Relaxed crystal structures

GeTa2O6 (Cc), relaxed in r2SCAN:
{"group": "Cc", "cell": {"a": 16.903, "b": 4.856, "c": 5.547, "beta": 90.03}, "sites": [["Ge", "4a", 0.5, 0.6912, 0.28], ["Ta", "4a", 0.3269, 0.2544, 0.3142], ["Ta", "4a", 0.6637, 0.2526, 0.1518], ["O", "4a", 0.4236, 0.4242, 0.3604], ["O", "4a", 0.5618, 0.4223, 0.0792], ["O", "4a", 0.3502, 0.0442, 0.0406], ["O", "4a", 0.6348, 0.0423, 0.4154], ["O", "4a", 0.2104, 0.0628, 0.3295], ["O", "4a", 0.7739, 0.0641, 0.1251]]}

Tl2Ge4O9 (P63/m), relaxed in r2SCAN:
{"group": "P6_3/m", "cell": {"a": 6.946, "c": 10.103}, "sites": [["Tl", "4f", "1/3", "2/3", 0.0568], ["Ge", "2b", 0, 0, 0], ["Ge", "6h", 0.3611, 0.2328, 0.25], ["O", "6h", 0.4824, 0.0622, 0.25], ["O", "12i", 0.2263, 0.2241, 0.1044]]}

Tl8Ge5O14 (R-3c), relaxed in r2SCAN:
{"group": "R-3c", "cell": {"a": 9.571, "c": 40.461}, "sites": [["Tl", "12c", 0, 0, 0.054], ["Tl", "36f", 0.4568, 0.3782, 0.2005], ["Ge", "12c", 0, 0, 0.2968], ["Ge", "18e", 0.272, 0, 0.25], ["O", "12c", 0, 0, 0.3394], ["O", "36f", 0.1982, 0.0715, 0.2824], ["O", "36f", 0.4537, 0.1617, 0.2366]]}

SnGeO3 (P-31c), relaxed in r2SCAN:
{"group": "P-31c", "cell": {"a": 4.937, "c": 14.633}, "sites": [["Sn", "4f", "1/3", "2/3", 0.4003], ["Ge", "2a", 0, 0, 0.25], ["Ge", "2d", "2/3", "1/3", 0.25], ["O", "12i", 0.6972, 0.6668, 0.3211]]}

Sn3Ge5O12 (R-3), relaxed in r2SCAN:
{"group": "R-3", "cell": {"a": 9.827, "c": 21.583}, "sites": [["Sn", "18f", 0.5013, 0.0015, 0.1025], ["Ge", "6c", 0, 0, 0.093], ["Ge", "6c", 0, 0, 0.3337], ["Ge", "18f", 0.1659, 0.3322, 0.0002], ["O", "18f", 0.175, 0.0003, 0.0485], ["O", "18f", 0.6812, 0.0001, 0.0471], ["O", "18f", 0.499, 0.1821, 0.0484], ["O", "18f", 0.3177, 0.8186, 0.0488]]}

SnGeO3 (P-31m), relaxed in r2SCAN:
{"group": "P-31m", "cell": {"a": 4.934, "c": 9.908}, "sites": [["Sn", "2e", 0, 0, 0.2223], ["Ge", "2c", "1/3", "2/3", 0], ["O", "6k", 0.3637, 0, 0.1051]]}

SnGeO3 (R-3c), relaxed in r2SCAN:
{"group": "R-3c", "cell": {"a": 4.937, "c": 43.804}, "sites": [["Sn", "12c", 0, 0, 0.0502], ["Ge", "12c", 0, 0, 0.3334], ["O", "36f", 0.3639, 0.0003, 0.0238]]}

SnGe2O5 (Pbam), relaxed in r2SCAN:
{"group": "Pbam", "cell": {"a": 7.538, "b": 8.319, "c": 5.934}, "sites": [["Sn", "4g", 0.1515, 0.1567, 0], ["Ge", "4f", 0, 0.5, 0.2523], ["Ge", "4h", 0.3896, 0.3532, 0.5], ["O", "4e", 0, 0, 0.3038], ["O", "4g", 0.1513, 0.4514, 0], ["O", "4h", 0.1554, 0.4201, 0.5], ["O", "8i", 0.3865, 0.2, 0.2723]]}

Sn5Ge3O12 (R-3), relaxed in r2SCAN:
{"group": "R-3", "cell": {"a": 10.075, "c": 21.811}, "sites": [["Sn", "18f", 0.4994, -0.0005, 0.1008], ["Sn", "6c", 0, 0, 0.1008], ["Sn", "6c", 0, 0, 0.3329], ["Ge", "18f", 0.1633, 0.3264, 0], ["O", "18f", 0.1764, 0, 0.0473], ["O", "18f", 0.683, 0.0001, 0.0466], ["O", "18f", 0.4861, 0.1737, 0.0506], ["O", "18f", 0.3124, 0.8256, 0.0502]]}
